Relaxed structures from a DFT study of interstitial O next to interstitial O in SiO2 (P3221)

They can include metastable forms and reference structures, such as a clean host or a free molecule. Learned potentials proposed many of the starting structures, and made any amorphous part.

A periodic cell (O98Si48, net moment 2 μB), relaxed in r2SCAN:
146
Lattice="-12.2978 4.2601 0 -2.4596 -12.7802 0 7.3787 4.2601 10.8319" pbc="T T T"
Si -13.439 -6.27 0.016
Si -10.935 -1.956 0.034
Si -8.67 2.096 0.178
O -2.124 -6.087 0.516
O -4.517 -10.263 0.561
O -11.977 -5.966 0.629
O -7.037 -6.008 0.628
O -4.663 -1.875 0.596
O -9.441 -1.76 0.628
O -12.03 2.552 0.626
O -7.206 2.306 0.804
O -7.081 -2.863 0.962
O -9.514 -6.748 1.111
O -4.574 -6.743 1.146
O -2.181 -2.46 1.145
O -4.575 2.098 1.074
O -2.108 -11.023 1.216
O -11.964 -2.415 1.203
O -9.708 1.595 1.321
Si -8.374 -2.291 1.737
Si -3.594 -10.771 1.791
Si -10.958 -6.474 1.778
Si -6.031 -6.499 1.792
Si -1.18 -6.521 1.754
Si -3.643 -2.263 1.785
Si -5.983 2.105 1.829
Si -11.161 2.044 1.887
O -1.666 -7.918 2.403
O -11.5 -7.841 2.431
O -1.707 0.64 2.426
O -6.539 -7.874 2.456
O -4.085 -3.647 2.481
O -9.051 -3.479 2.58
O 0.361 -3.413 2.629
O -6.05 0.68 2.56
O -7.834 -1.119 2.705
O -10.856 -5.352 2.934
O -1.306 -5.389 2.901
O -3.613 -1.094 2.903
O -10.348 -1.037 2.911
O -6.046 3.276 2.938
O -3.558 -9.649 2.954
O -5.974 -5.389 2.96
O 1.329 -1.032 2.954
Si -2.605 -8.509 3.584
Si -7.522 -8.425 3.612
Si -5.037 -4.264 3.628
Si -7.111 0.031 3.567
Si -2.676 0.035 3.573
Si -9.968 4.31 3.591
Si -0.511 -4.251 3.71
Si -10.017 -4.185 3.658
O -9.911 -0.242 3.698
O -8.048 1.234 4.121
O -3.528 -7.355 4.228
O -8.423 -7.241 4.231
O -3.587 1.207 4.202
O -11.074 -3.155 4.318
O -5.982 -3.121 4.251
O 1.408 1.172 4.282
O -1.501 -3.186 4.397
O -9 3.631 4.69
O -1.685 -9.116 4.767
O -4.15 -4.891 4.822
O -9.071 -4.775 4.826
O -1.801 -0.608 4.773
O -4.186 3.691 4.796
O 0.312 -4.985 4.913
O -6.399 -0.611 4.857
Si -8.44 2.254 5.312
Si -3.634 -6.288 5.435
Si -8.518 -6.162 5.429
Si -3.655 2.291 5.398
Si 1.29 2.291 5.435
Si 1.072 -6.304 5.487
Si -6.074 -2.065 5.465
Si -1.297 -1.978 5.456
O 0.254 -1.794 5.875
O -2.191 2.511 6.036
O -2.21 -6.048 6.145
O -7.066 -5.942 6.093
O -9.746 -1.709 6.064
O 2.74 2.542 6.089
O -4.673 -1.966 6.24
O -7.124 2.577 6.18
O 2.712 -2.643 6.272
O -7.246 -2.522 6.465
O -4.653 -6.832 6.563
O -4.649 1.758 6.556
O 0.261 1.782 6.576
O -7.061 6.091 6.574
O 0.198 -6.907 6.698
O -2.141 -2.37 6.774
Si 1.301 -2.32 6.994
Si -6.085 -6.529 7.234
Si -8.674 -2.256 7.153
Si -1.212 1.98 7.205
Si 3.771 2.01 7.211
Si -1.244 -6.561 7.333
Si -6.08 1.99 7.262
Si -3.62 -2.308 7.406
O 0.713 -3.664 7.661
O 3.122 -7.908 7.792
O -6.604 0.58 7.848
O -1.756 0.585 7.813
O 3.329 0.562 7.759
O -4.185 4.872 7.851
O -1.819 -7.903 7.996
O -3.985 -3.719 8.097
O 1.467 -1.216 8.166
O 3.787 -5.43 8.336
O -5.959 -5.436 8.414
O -1.185 3.056 8.411
O 3.783 3.076 8.429
O -1.087 -5.413 8.46
O -3.64 -1.132 8.514
O -5.955 3.049 8.475
Si -0.1 -4.227 8.935
Si 2.356 -0.074 8.875
Si 2.253 -8.52 9.008
Si -7.557 -0.051 8.992
Si -2.634 0.011 9.049
Si -5.055 4.25 9.062
Si -0.271 4.174 9.123
Si -5.04 -4.343 9.156
O 1.415 1.092 9.467
O 3.788 -3.17 9.614
O -1.005 -3.09 9.633
O 1.348 -7.366 9.678
O -5.985 -3.166 9.721
O -3.528 1.177 9.71
O -6.016 5.388 9.682
O -1.23 5.258 9.828
O 0.992 -4.771 9.994
O 3.231 -0.671 10.095
O 5.698 3.66 10.138
O -6.637 -0.67 10.165
O -1.634 -0.594 10.167
O 0.69 3.504 10.233
O -4.073 3.695 10.224
O -4.237 -5.018 10.381
Si 1.396 -6.142 10.735
Si 1.294 2.092 10.729
Si -1.109 -1.981 10.801
Si 3.768 -2.037 10.761
Si 6.197 2.283 10.808

A periodic cell (O98Si48, charge -1, net moment 1 μB), relaxed in r2SCAN:
146
Lattice="-12.2978 4.2601 0 -2.4596 -12.7802 0 7.3787 4.2601 10.8319" pbc="T T T"
Si -6.057 -10.504 0.017
Si -8.469 -6.185 0.024
Si -6.055 -2.043 0.119
Si -1.162 -1.999 0.051
O -2.096 -6.152 0.467
O -11.984 -6.091 0.532
O -4.578 -10.259 0.612
O -9.484 -1.717 0.605
O -11.962 2.497 0.589
O -7.026 -5.96 0.708
O -7.04 2.514 0.674
O -4.609 -1.834 0.8
O -2.138 -11.089 1.093
O -11.924 -2.558 1.071
O -9.51 1.769 1.127
O -4.571 -6.764 1.163
O -9.499 -6.695 1.158
O -7.078 -2.576 1.249
O -4.577 1.78 1.206
O -2.114 -2.429 1.274
Si -10.993 -6.524 1.733
Si -1.087 -6.504 1.679
Si -3.573 -10.779 1.762
Si -6.01 -6.503 1.844
Si -8.552 -2.249 1.816
Si -10.976 1.988 1.783
Si -6.044 2.02 1.84
Si -3.559 -2.259 1.952
O -11.439 -7.923 2.394
O -1.582 -7.857 2.407
O -9.142 -3.608 2.445
O -11.49 0.638 2.436
O -1.695 0.655 2.424
O -6.552 -7.882 2.483
O -6.562 0.645 2.504
O -1.046 -5.237 2.634
O -3.986 -3.658 2.633
O -3.446 -9.645 2.9
O -11.028 -5.385 2.875
O 1.4 -1.101 2.906
O -5.904 -5.404 3.021
O -8.468 -1.113 2.957
O -5.988 3.159 2.986
O -3.512 -1.113 3.092
Si -2.538 -8.475 3.542
Si -7.515 -8.481 3.638
Si -10.123 -4.243 3.562
Si -0.202 -4.24 3.623
Si -7.54 0.016 3.629
Si -9.949 4.277 3.553
Si -4.986 -4.287 3.736
Si -2.573 0.077 3.651
O -3.502 -7.338 4.137
O -0.919 -2.837 4.102
O -11.079 -3.129 4.197
O 1.449 1.212 4.154
O -8.441 -7.316 4.255
O -5.944 -3.121 4.307
O -8.468 1.164 4.272
O -3.524 1.218 4.28
O 0.988 -4.848 4.592
O -1.643 -9.088 4.735
O -9.233 -4.877 4.749
O -6.639 -0.633 4.802
O -1.578 -0.436 4.81
O -9.054 3.667 4.756
O -4.168 3.675 4.828
O -1.401 -5.125 4.907
O -4.154 -4.943 4.957
Si 1.265 -6.242 5.345
Si 1.328 2.296 5.344
Si -8.653 -6.215 5.418
Si -1.082 -1.874 5.372
Si -8.538 2.293 5.423
Si -3.769 -6.446 5.458
Si -6.088 -1.998 5.456
Si -3.62 2.306 5.472
O -9.548 -1.876 5.983
O -1.124 -4.746 6.136
O -4.666 -1.68 6.137
O 0.333 -1.694 6.119
O -7.073 2.535 6.059
O 2.744 2.55 6.063
O -2.177 2.563 6.137
O -5.057 -7.054 6.209
O -7.295 -5.816 6.171
O 0.303 1.736 6.45
O 0.247 -6.705 6.513
O -2.17 -2.361 6.464
O -2.647 -6.595 6.571
O -7.096 -2.548 6.59
O 2.78 -2.447 6.615
O -4.632 1.775 6.617
O -7.171 5.96 6.551
Si -6.235 -6.541 7.149
Si -8.579 -2.327 7.183
Si -3.574 -2.191 7.21
Si -6.106 1.99 7.236
Si 3.702 1.997 7.234
Si -1.079 2.052 7.208
Si -1.185 -6.431 7.27
Si 1.315 -2.251 7.265
O -6.656 0.588 7.815
O 3.206 -7.957 7.859
O 0.832 -3.651 7.897
O -4.03 -3.594 7.856
O 3.155 0.613 7.85
O -1.557 0.662 7.875
O -4.383 4.926 7.85
O -1.278 -7.863 8.135
O -5.803 -5.481 8.281
O 3.76 -5.443 8.324
O -0.86 3.179 8.334
O -3.451 -1.099 8.395
O 3.811 3.075 8.432
O -1.096 -5.371 8.519
O 1.35 -1.165 8.466
O -6.078 3.055 8.453
Si 2.282 -8.541 9.048
Si -4.971 -4.29 8.966
Si -7.589 -0.055 8.971
Si -2.516 0.054 9.016
Si -0.121 -4.231 9.071
Si 2.298 -0.012 9.066
Si -5.18 4.248 9.069
Si 0.057 4.292 9.08
O -5.996 -3.199 9.582
O 3.752 -3.192 9.625
O -3.462 1.223 9.584
O 1.38 -7.373 9.695
O -1.005 -3.026 9.684
O -0.974 5.401 9.663
O 1.401 1.13 9.758
O -6.127 5.343 9.772
O -6.63 -0.699 10.105
O -4.062 -4.873 10.164
O 0.812 -4.841 10.245
O 3.285 -0.647 10.174
O -1.61 -0.535 10.221
O 5.692 3.628 10.203
O -4.132 3.677 10.162
O 0.802 3.609 10.352
Si -6.074 -2.074 10.74
Si 3.776 -2.059 10.778
Si -3.559 2.302 10.781
Si -1.1 6.517 10.819

A periodic cell (O98Si48, charge -2), relaxed in r2SCAN:
146
Lattice="-12.2978 4.2601 0 -2.4596 -12.7802 0 7.3787 4.2601 10.8319" pbc="T T T"
Si -6.071 -10.497 0.014
Si -8.471 -6.168 0.023
Si -1.16 -2.006 0.049
Si -8.536 2.208 0.025
Si -6.067 -2.019 0.094
O -2.111 -6.185 0.419
O -12.005 -6.103 0.525
O -4.6 -10.26 0.638
O -11.978 2.461 0.633
O -7.042 -5.935 0.736
O -9.504 -1.682 0.651
O -7.099 2.48 0.718
O -4.625 -1.816 0.784
O -11.942 -2.59 1.016
O -2.157 -11.09 1.097
O -4.589 -6.76 1.148
O -9.514 -6.693 1.14
O -7.091 -2.564 1.22
O -2.145 -2.459 1.235
O -9.558 1.689 1.163
O -4.605 1.779 1.191
Si -1.102 -6.529 1.641
Si -11.005 -6.526 1.724
Si -3.589 -10.788 1.777
Si -8.549 -2.246 1.827
Si -11.022 1.915 1.849
Si -6.061 2.006 1.848
Si -6.017 -6.5 1.853
Si -3.577 -2.271 1.927
O -1.594 -7.902 2.343
O -11.44 -7.926 2.39
O -9.132 -3.618 2.438
O -1.693 0.635 2.432
O -6.558 -7.888 2.476
O 0.731 -3.647 2.539
O -6.535 0.626 2.538
O -1.06 -5.26 2.567
O -4.024 -3.67 2.586
O -3.457 -9.662 2.919
O -11.035 -5.378 2.857
O 1.402 -1.118 2.919
O -5.901 -5.423 3.046
O -8.43 -1.138 2.991
O -5.993 3.156 2.985
O -3.514 -1.134 3.077
Si -2.535 -8.473 3.517
Si -9.946 4.261 3.549
Si -7.509 -8.493 3.636
Si -10.133 -4.234 3.552
Si -4.973 -4.292 3.736
Si -7.512 -0.004 3.663
Si -2.561 0.034 3.657
Si -0.299 -4.381 3.756
O -3.498 -7.323 4.081
O -11.078 -3.11 4.168
O -1.033 -2.943 4.165
O 1.467 1.207 4.152
O -8.424 -7.327 4.266
O -5.934 -3.124 4.305
O -8.438 1.149 4.297
O -3.507 1.179 4.292
O 1.045 -4.823 4.649
O -1.628 -9.086 4.701
O -9.246 -4.891 4.733
O -9.032 3.659 4.744
O -1.341 -5.347 4.821
O -6.604 -0.643 4.838
O -1.572 -0.5 4.805
O -4.159 3.642 4.811
O -4.118 -4.913 4.948
Si 1.34 2.308 5.327
Si -3.709 -6.426 5.418
Si -8.655 -6.215 5.416
Si 1.262 -6.246 5.363
Si -1.089 -1.941 5.397
Si -8.518 2.294 5.429
Si -6.057 -2.02 5.475
Si -3.605 2.283 5.467
O -9.502 -1.934 5.937
O -5.064 -7.01 6.111
O -4.625 -1.729 6.148
O 0.368 -1.745 6.066
O -7.049 2.547 6.058
O -2.169 2.558 6.134
O 2.75 2.563 6.056
O -7.311 -5.801 6.183
O -1.17 -4.858 6.198
O 0.312 1.743 6.428
O -7.175 5.955 6.543
O 0.332 -6.789 6.559
O -2.66 -6.717 6.566
O -7.06 -2.567 6.613
O 2.815 -2.427 6.637
O -2.113 -2.305 6.59
O -4.62 1.757 6.614
Si -6.202 -6.528 7.106
Si -1.157 -6.325 7.168
Si -8.564 -2.348 7.163
Si 1.327 -2.257 7.248
Si -6.088 1.997 7.236
Si 3.704 2.01 7.23
Si -1.056 2.07 7.203
Si -3.548 -2.18 7.266
O -6.653 0.608 7.829
O 3.153 0.626 7.841
O -4.327 4.932 7.83
O -9.062 -3.707 7.873
O 0.874 -3.642 7.919
O -1.524 0.676 7.876
O -3.991 -3.566 7.953
O -1.251 -7.777 8.146
O -5.766 -5.474 8.243
O 3.759 -5.441 8.287
O -0.826 3.21 8.306
O 1.325 -1.136 8.423
O -3.482 -1.039 8.414
O -6.038 3.075 8.439
O 3.827 3.076 8.435
O -1.096 -5.348 8.525
Si -4.972 -4.302 8.997
Si -7.604 -0.06 8.957
Si 2.282 -0.005 9.043
Si -2.501 0.088 9.013
Si -5.144 4.274 9.049
Si 0.084 4.35 9.043
Si 2.294 -8.536 9.053
Si -0.118 -4.223 9.061
O -6.027 -3.223 9.593
O 3.717 -3.214 9.61
O -3.413 1.292 9.56
O 1.398 -7.369 9.701
O -0.979 -2.997 9.682
O 1.396 1.139 9.743
O -6.104 5.373 9.728
O -1.003 5.388 9.675
O -6.653 -0.716 10.092
O 3.264 -0.662 10.144
O -4.129 -4.911 10.228
O -1.614 -0.514 10.227
O 5.701 3.633 10.216
O -4.126 3.713 10.173
O 0.81 -4.829 10.253
O 0.802 3.631 10.327
Si -6.097 -2.086 10.739
Si 3.755 -2.072 10.755
Si -3.556 2.331 10.784

A periodic cell (O98Si48, net moment 2 μB), relaxed in HSEsol:
146
Lattice="-12.3311 4.2716 0 -2.4662 -12.8149 0 7.3987 4.2716 10.8366" pbc="T T T"
Si -13.45 -6.304 0.029
Si -8.671 2.081 0.178
O -2.131 -6.101 0.542
O -4.538 -10.29 0.587
O -7.061 -6.035 0.625
O -4.689 -1.902 0.601
O -9.48 -1.792 0.591
O -12.004 -5.993 0.652
O -12.079 2.457 0.671
O -7.214 2.285 0.808
O -7.116 -2.869 0.919
O -9.535 -6.738 1.098
O -4.592 -6.724 1.136
O -2.209 -2.511 1.141
O -4.595 2.119 1.068
O -2.115 -11.021 1.212
O -11.993 -2.423 1.169
O -9.71 1.637 1.329
Si -8.382 -2.249 1.688
Si -3.587 -10.761 1.799
Si -6.041 -6.485 1.784
Si -1.15 -6.5 1.753
Si -10.954 -6.435 1.788
Si -3.655 -2.255 1.782
Si -5.99 2.155 1.833
Si -11.144 2.08 1.919
O -1.635 -7.861 2.46
O -11.466 -7.763 2.518
O -6.521 -7.844 2.484
O -4.102 -3.597 2.531
O -7.822 -0.999 2.528
O -1.674 0.7 2.464
O -9.011 -3.371 2.639
O -6.042 0.79 2.66
O -1.198 -5.319 2.841
O 0.525 -3.353 2.801
O -3.59 -1.041 2.835
O -3.527 -9.612 2.924
O -5.985 -5.353 2.92
O -10.818 -5.256 2.868
O -10.344 -1.02 2.869
O 1.369 -0.917 2.865
O -6.059 3.381 2.869
Si -7.166 0.067 3.53
Si -2.587 -8.495 3.595
Si -7.529 -8.414 3.599
Si -5.066 -4.253 3.633
Si -2.663 0.053 3.558
Si -9.97 4.37 3.598
Si -0.441 -4.237 3.742
Si -9.991 -4.133 3.654
O -9.843 -0.611 3.86
O -8.168 1.208 4.088
O -8.407 -7.24 4.247
O -3.574 1.199 4.212
O -3.516 -7.364 4.253
O -11.044 -3.132 4.345
O -6.021 -3.138 4.271
O 1.439 1.188 4.324
O -1.476 -3.207 4.4
O -1.812 -0.635 4.738
O -9.051 3.611 4.675
O -1.687 -9.142 4.76
O -4.191 -4.912 4.809
O -9.073 -4.78 4.803
O -6.52 -0.647 4.81
O -4.222 3.671 4.76
O 0.315 -5.015 4.947
Si -8.527 2.225 5.287
Si -3.678 -6.294 5.442
Si -8.553 -6.16 5.428
Si -1.334 -1.991 5.448
Si -3.7 2.288 5.386
Si 1.052 -6.335 5.528
Si -6.164 -2.07 5.458
Si 1.268 2.31 5.455
O 0.191 -1.794 5.925
O -7.136 -5.934 6.143
O -2.269 2.526 6.073
O -2.283 -6.035 6.185
O 2.465 -6.004 6.227
O 2.646 -2.664 6.229
O -7.215 2.511 6.163
O 2.683 2.568 6.163
O -4.79 -1.945 6.269
O -7.347 -2.527 6.432
O -4.724 -6.839 6.533
O -4.729 1.753 6.501
O 0.195 1.808 6.545
O -7.137 6.133 6.521
O 0.106 -6.977 6.652
O -2.24 -2.375 6.713
Si 1.272 -2.323 6.996
Si -6.128 -6.532 7.243
Si -8.72 -2.276 7.216
Si -6.139 1.983 7.233
Si -1.258 1.994 7.204
Si 3.764 2.027 7.22
Si -1.294 -6.581 7.329
Si -3.693 -2.303 7.382
O 0.7 -3.652 7.686
O -1.78 0.593 7.804
O 3.356 0.574 7.762
O 3.168 -7.944 7.87
O -6.63 0.591 7.869
O -4.217 4.909 7.857
O -1.884 -7.902 8.004
O -4.035 -3.707 8.086
O 1.506 -1.217 8.143
O -5.96 -5.454 8.423
O 3.844 -5.465 8.378
O -1.068 -5.442 8.441
O -5.986 3.072 8.407
O -1.198 3.057 8.41
O 3.831 3.072 8.445
O -3.655 -1.138 8.49
Si -0.084 -4.273 8.941
Si 2.399 -0.095 8.863
Si -7.542 -0.07 9.018
Si -2.633 -0.022 9.028
Si -5.075 4.234 9.037
Si 2.296 -8.585 9.057
Si -0.279 4.16 9.126
Si -5.036 -4.371 9.162
O 1.463 1.05 9.482
O 1.396 -7.45 9.749
O -0.98 -3.169 9.683
O 3.842 -3.229 9.678
O -3.52 1.117 9.723
O -6.023 5.341 9.714
O -5.966 -3.222 9.786
O -1.222 5.209 9.888
O 1.022 -4.856 9.952
O -6.594 -0.705 10.148
O -1.614 -0.66 10.099
O 3.283 -0.719 10.051
O 0.721 3.466 10.176
O -4.084 3.634 10.157
O 5.742 3.595 10.162
O -4.198 -5.078 10.337
Si 1.311 2.071 10.711
Si 1.413 -6.189 10.751
Si 3.799 -2.056 10.772
Si -1.099 -2.014 10.792
Si 6.218 2.219 10.833
Si -3.565 2.272 10.835

A periodic cell (O98Si48, charge -1, net moment 1 μB), relaxed in HSEsol:
146
Lattice="-12.3311 4.2716 0 -2.4662 -12.8149 0 7.3987 4.2716 10.8366" pbc="T T T"
Si -6.087 -10.558 0.012
Si -8.497 -6.216 0.027
Si -6.077 -2.056 0.113
Si -1.171 -2.025 0.051
O -2.132 -6.163 0.501
O -4.629 -10.301 0.636
O -12.052 -6.119 0.561
O -9.547 -1.73 0.631
O -12.026 2.486 0.623
O -7.079 -5.981 0.742
O -7.097 2.517 0.705
O -4.658 -1.837 0.829
O -2.182 -11.115 1.065
O -4.615 -6.768 1.137
O -9.558 -6.709 1.13
O -11.991 -2.558 1.055
O -9.569 1.777 1.108
O -7.131 -2.564 1.215
O -2.158 -2.429 1.246
O -4.627 1.787 1.179
Si -11.031 -6.528 1.735
Si -1.1 -6.499 1.688
Si -3.594 -10.794 1.76
Si -6.031 -6.502 1.847
Si -8.583 -2.236 1.816
Si -11.014 1.999 1.792
Si -6.07 2.043 1.842
Si -3.581 -2.245 1.951
O -11.462 -7.912 2.422
O -1.584 -7.833 2.441
O -6.552 -7.869 2.511
O -9.155 -3.582 2.476
O -11.503 0.662 2.476
O -6.574 0.685 2.536
O -1.686 0.691 2.459
O -1.024 -5.226 2.622
O -3.99 -3.629 2.655
O -11.03 -5.372 2.849
O -3.435 -9.641 2.862
O -8.465 -1.088 2.932
O 1.425 -1.083 2.882
O -5.891 -5.39 2.997
O -5.972 3.195 2.961
O -3.501 -1.088 3.067
Si -2.537 -8.496 3.543
Si -7.51 -8.501 3.64
Si -10.128 -4.255 3.565
Si -0.188 -4.256 3.631
Si -7.542 0.016 3.634
Si -9.961 4.286 3.553
Si -4.979 -4.294 3.736
Si -2.565 0.079 3.658
O -0.901 -2.866 4.124
O -3.509 -7.391 4.168
O -11.084 -3.168 4.231
O 1.474 1.189 4.182
O -8.434 -7.359 4.283
O -5.935 -3.154 4.34
O -8.47 1.136 4.309
O -3.509 1.201 4.311
O 0.984 -4.901 4.581
O -1.642 -9.145 4.705
O -9.237 -4.924 4.722
O -9.069 3.641 4.729
O -6.641 -0.668 4.776
O -1.582 -0.471 4.8
O -4.161 3.659 4.807
O -1.388 -5.145 4.905
O -4.143 -4.978 4.927
Si 1.317 2.288 5.344
Si -8.681 -6.25 5.419
Si 1.254 -6.278 5.355
Si -1.103 -1.901 5.377
Si -8.574 2.284 5.429
Si -3.783 -6.468 5.456
Si -6.112 -2.018 5.462
Si -3.638 2.301 5.478
O -9.611 -1.885 6.016
O -1.13 -4.775 6.111
O -7.131 2.536 6.092
O 2.707 2.55 6.095
O -5.085 -7.042 6.202
O -7.347 -5.853 6.205
O -4.716 -1.695 6.177
O 0.284 -1.707 6.158
O -2.221 2.565 6.177
O -2.221 -2.389 6.426
O 0.258 1.748 6.417
O 0.217 -6.725 6.5
O -7.231 5.978 6.516
O -2.663 -6.592 6.567
O -7.152 -2.547 6.565
O 2.745 -2.441 6.592
O -4.682 1.789 6.592
Si -6.252 -6.543 7.156
Si -8.613 -2.317 7.188
Si -3.592 -2.19 7.212
Si -6.134 2.011 7.24
Si 3.701 2.012 7.232
Si -1.09 2.077 7.213
Si -1.202 -6.42 7.256
Si 1.302 -2.244 7.271
O -6.664 0.62 7.846
O 3.227 -7.944 7.891
O -4.033 -3.574 7.893
O 0.839 -3.635 7.919
O 3.169 0.642 7.873
O -1.545 0.706 7.915
O -4.365 4.969 7.887
O -1.295 -7.83 8.145
O -5.802 -5.466 8.254
O 3.793 -5.431 8.304
O -0.835 3.221 8.303
O -3.42 -1.081 8.364
O 1.37 -1.147 8.45
O -6.068 3.089 8.432
O 3.85 3.102 8.404
O -1.097 -5.35 8.486
Si -4.972 -4.303 8.973
Si -7.591 -0.056 8.977
Si -2.501 0.053 9.024
Si 2.309 -8.572 9.051
Si -0.111 -4.246 9.069
Si 2.32 -0.015 9.068
Si -5.169 4.258 9.073
Si 0.071 4.315 9.075
O -5.994 -3.233 9.613
O -3.456 1.191 9.622
O 1.403 -7.435 9.729
O 3.791 -3.226 9.659
O -0.978 -3.058 9.719
O -0.959 5.389 9.701
O 1.435 1.105 9.791
O -6.115 5.329 9.8
O -4.07 -4.923 10.148
O -6.636 -0.734 10.083
O 3.309 -0.681 10.145
O -4.132 3.65 10.144
O 0.818 -4.901 10.211
O -1.599 -0.568 10.204
O 5.724 3.598 10.177
O 0.827 3.592 10.309
Si -6.101 -2.097 10.746
Si 3.782 -2.075 10.783
Si -3.581 2.287 10.79
Si -1.115 6.519 10.829

A periodic cell (O98Si48, charge -2), relaxed in HSEsol:
146
Lattice="-12.3311 4.2716 0 -2.4662 -12.8149 0 7.3987 4.2716 10.8366" pbc="T T T"
Si -6.105 -10.551 0.012
Si -8.498 -6.196 0.025
Si -1.174 -2.03 0.047
Si -8.577 2.193 0.029
Si -6.093 -2.029 0.087
O -2.151 -6.187 0.459
O -12.076 -6.129 0.554
O -4.658 -10.309 0.671
O -9.577 -1.69 0.686
O -12.05 2.452 0.669
O -7.098 -5.953 0.775
O -4.68 -1.814 0.817
O -7.165 2.476 0.753
O -12.017 -2.602 0.984
O -2.204 -11.108 1.075
O -4.637 -6.763 1.125
O -9.576 -6.708 1.103
O -9.625 1.689 1.138
O -7.152 -2.548 1.181
O -2.197 -2.468 1.196
O -4.664 1.783 1.159
Si -1.114 -6.533 1.647
Si -11.044 -6.532 1.722
Si -3.613 -10.805 1.782
Si -8.585 -2.233 1.83
Si -6.041 -6.501 1.859
Si -3.601 -2.259 1.924
Si -11.064 1.925 1.858
Si -6.093 2.025 1.851
O -11.462 -7.919 2.411
O -1.601 -7.891 2.364
O -6.561 -7.879 2.502
O -9.145 -3.594 2.467
O -1.677 0.665 2.475
O -1.021 -5.268 2.565
O -4.034 -3.643 2.605
O 0.743 -3.633 2.578
O -6.547 0.662 2.572
O -11.033 -5.372 2.832
O -3.455 -9.66 2.891
O 1.43 -1.103 2.893
O -5.89 -5.413 3.029
O -8.427 -1.117 2.97
O -5.982 3.189 2.959
O -3.498 -1.114 3.051
Si -2.534 -8.494 3.518
Si -9.955 4.269 3.545
Si -7.508 -8.518 3.637
Si -10.138 -4.25 3.556
Si -4.968 -4.299 3.737
Si -7.516 -0.005 3.671
Si -2.551 0.03 3.667
Si -0.285 -4.4 3.764
O -3.495 -7.368 4.112
O -11.088 -3.157 4.202
O -1.016 -2.971 4.179
O 1.498 1.186 4.177
O -8.42 -7.376 4.295
O -5.926 -3.155 4.338
O -8.441 1.122 4.336
O -3.492 1.158 4.323
O 1.051 -4.88 4.632
O -1.623 -9.142 4.669
O -9.247 -4.94 4.705
O -9.045 3.633 4.715
O -1.327 -5.352 4.826
O -6.609 -0.677 4.819
O -1.581 -0.541 4.802
O -4.153 3.622 4.787
O -4.105 -4.944 4.919
Si 1.333 2.3 5.324
Si -3.717 -6.443 5.419
Si -8.68 -6.253 5.416
Si 1.252 -6.286 5.368
Si -1.11 -1.975 5.403
Si -8.55 2.287 5.434
Si -6.081 -2.04 5.484
Si -3.623 2.274 5.472
O -9.562 -1.952 5.967
O -5.081 -6.996 6.108
O 0.323 -1.764 6.103
O -7.102 2.551 6.087
O 2.716 2.564 6.087
O -7.357 -5.846 6.21
O -1.158 -4.876 6.165
O -4.675 -1.742 6.19
O -2.213 2.558 6.173
O 0.27 1.755 6.389
O 0.304 -6.807 6.548
O -7.232 5.975 6.51
O -2.669 -6.699 6.567
O -7.111 -2.57 6.594
O 2.787 -2.417 6.617
O -2.164 -2.341 6.558
O -4.668 1.769 6.589
Si -6.214 -6.531 7.111
Si -1.166 -6.314 7.158
Si -8.596 -2.338 7.169
Si -6.114 2.02 7.24
Si 3.705 2.027 7.228
Si -1.065 2.094 7.203
Si -3.568 -2.178 7.274
Si 1.318 -2.249 7.254
O 3.258 -7.95 7.91
O 0.892 -3.625 7.946
O -6.664 0.646 7.862
O -1.504 0.717 7.911
O 3.169 0.657 7.866
O -4.3 4.974 7.865
O -4.002 -3.539 8
O -1.27 -7.741 8.156
O -5.767 -5.454 8.212
O 3.792 -5.424 8.262
O -0.798 3.251 8.269
O 1.343 -1.114 8.405
O -3.451 -1.016 8.387
O -6.026 3.114 8.415
O 3.867 3.105 8.407
O -1.088 -5.323 8.493
Si -4.979 -4.314 9.007
Si -7.607 -0.058 8.963
Si 2.303 -0.005 9.045
Si -2.48 0.091 9.018
Si 0.097 4.373 9.036
Si 2.319 -8.564 9.058
Si -0.101 -4.235 9.061
Si -5.131 4.289 9.051
O -6.033 -3.261 9.63
O 3.756 -3.247 9.648
O -3.395 1.272 9.59
O 1.417 -7.425 9.732
O -0.944 -3.023 9.714
O -6.089 5.369 9.745
O -0.991 5.373 9.709
O 1.429 1.117 9.777
O -6.66 -0.752 10.067
O 3.283 -0.697 10.114
O -4.142 -4.963 10.212
O 0.819 -4.885 10.225
O -1.601 -0.544 10.209
O 5.726 3.609 10.197
O -4.13 3.692 10.159
O 0.827 3.616 10.279
Si -6.128 -2.108 10.747
Si 3.757 -2.086 10.763
Si -3.581 2.32 10.792
